Relaxed surfaces of Gd3ScO6 (Cmc21)

Miller indices refer to the conventional cell with roughly a = 9.0 Å, b = 11.0 Å, c = 5.6 Å. A slab's termination, or an adsorbate's site, needn't be the most stable one. Unless it was free, the lattice is the bulk crystal's, which may come from another functional.

A (110) slab (12 Gd, 24 O and 4 Sc atoms), relaxed in r2SCAN:
40
Lattice="5.5965 0 0 0 7.1616 0 0 0 29.1735" pbc="T T F"
O 1.442 2.768 8.002
O 1.366 6.112 8.221
Gd 2.362 0.832 8.332
Sc 2.291 4.443 8.65
O 4.198 4.543 9.144
O 4.06 0.826 9.696
Gd 5.387 2.72 9.791
O 1.259 0.972 10.177
Gd 5.55 6.212 10.272
O 1.339 4.283 10.411
Gd 2.805 0.872 11.847
O 4.254 2.958 11.766
O 4.065 6.129 12.048
Gd 2.522 4.466 12.346
O 1.263 6.341 12.336
O 1.53 2.402 13.005
Sc 5.211 2.877 13.482
O 4.214 1.223 13.935
Gd 5.296 6.362 13.96
O 3.786 4.181 14.405
O 0.988 4.408 14.769
O 1.416 0.205 15.238
Gd 2.497 2.228 15.213
Sc 2.413 5.713 15.691
O 4.328 6.188 16.168
O 4.062 2.249 16.837
Gd 5.32 4.124 16.827
O 1.267 2.461 17.126
Gd 0.007 0.557 17.326
O 1.456 5.631 17.407
O 4.137 4.307 18.763
Gd 2.752 2.378 18.901
O 4.057 0.456 18.996
Gd 2.589 5.87 19.382
O 1.262 0.602 19.477
O 1.4 4.047 20.03
Sc 5.089 4.147 20.523
Gd 5.161 0.596 20.841
O 4.165 2.477 20.952
O 4.241 5.821 21.172

A (221) slab (24 Gd, 48 O and 8 Sc atoms), relaxed in r2SCAN with the first 34 atoms held:
80
Lattice="7.1616 0 0 1.4269 13.2112 0 0 0 27.2928" pbc="T T F"
Gd 4.472 0.451 11.735
O 7.329 5.81 11.725
O 2.228 8.886 11.737
Gd 6.402 3.66 11.886
O 4.443 5.13 11.944
Sc 5.675 6.88 11.853
Gd 7.701 10.448 12.136
Sc 2.913 3.31 12.278
Gd 2.186 6.679 12.338
Gd 0.887 0.378 12.394
O 6.204 8.725 12.5
Gd 4.116 9.887 12.489
O 6.129 1.609 12.809
O 5.554 11.706 12.857
O 2.46 11.358 13.063
O 3.035 1.575 13.211
O 4.146 7.372 13.636
O 2.385 4.696 13.657
O 6.361 4.08 14.135
O 1.26 7.471 14.344
O 0.801 0.417 14.71
Gd 4.472 5.193 14.708
O 7.329 10.551 14.698
Sc 5.675 11.621 14.825
Gd 6.402 8.401 14.859
O 4.443 9.871 14.917
Gd 6.274 1.979 15.109
Sc 2.913 8.052 15.251
Gd 2.186 11.42 15.311
Gd 0.887 5.12 15.367
O 4.777 0.255 15.472
Gd 2.689 1.418 15.462
O 4.127 3.236 15.83
O 6.129 6.35 15.782
O 5.937 11.202 8.173
O 3.913 1.23 8.319
O 7.85 7.763 8.299
O 2.574 11.089 8.363
O 7.082 1.156 8.727
O 2.238 4.197 8.812
Gd 7.877 12.12 8.849
Sc 5.451 2.238 8.867
Gd 6.12 9.035 8.876
O 6.065 4.172 9.071
Sc 4.259 11.726 9.121
Gd 2.018 1.99 9.23
Gd 7.759 5.777 9.237
Gd 2.339 8.91 9.489
Gd 4.078 5.124 9.642
O 5.486 6.998 9.864
O 7.669 10.032 9.932
O 2.516 6.661 10.101
O 4.377 9.961 10.134
O 3.905 13.209 10.521
O 4.345 2.681 10.706
O 7.745 12.566 11.041
O 1.267 2.745 11.309
O 1.015 2.888 15.981
O 2.967 6.28 16.129
O 4.049 12.218 16.507
O 2.368 9.373 16.607
O 6.415 8.841 17.016
O 8.432 12.09 17.179
O 5.896 2.253 17.498
Sc 4.229 3.221 17.772
O 0.832 5.042 17.79
Gd 4.518 9.953 17.81
O 2.814 1.714 17.962
Gd 6.826 13.2 18.009
Gd 6.218 6.777 18.079
Gd 0.746 2.791 18.19
Gd 8.075 9.864 18.323
Sc 2.902 12.705 18.274
Gd 2.673 6.484 18.387
O 4.402 4.989 18.564
O 4.329 7.894 18.585
O 6.215 11.202 18.661
O 0.889 7.715 18.992
O 2.901 10.934 19.041
O 0.166 0.744 19.065
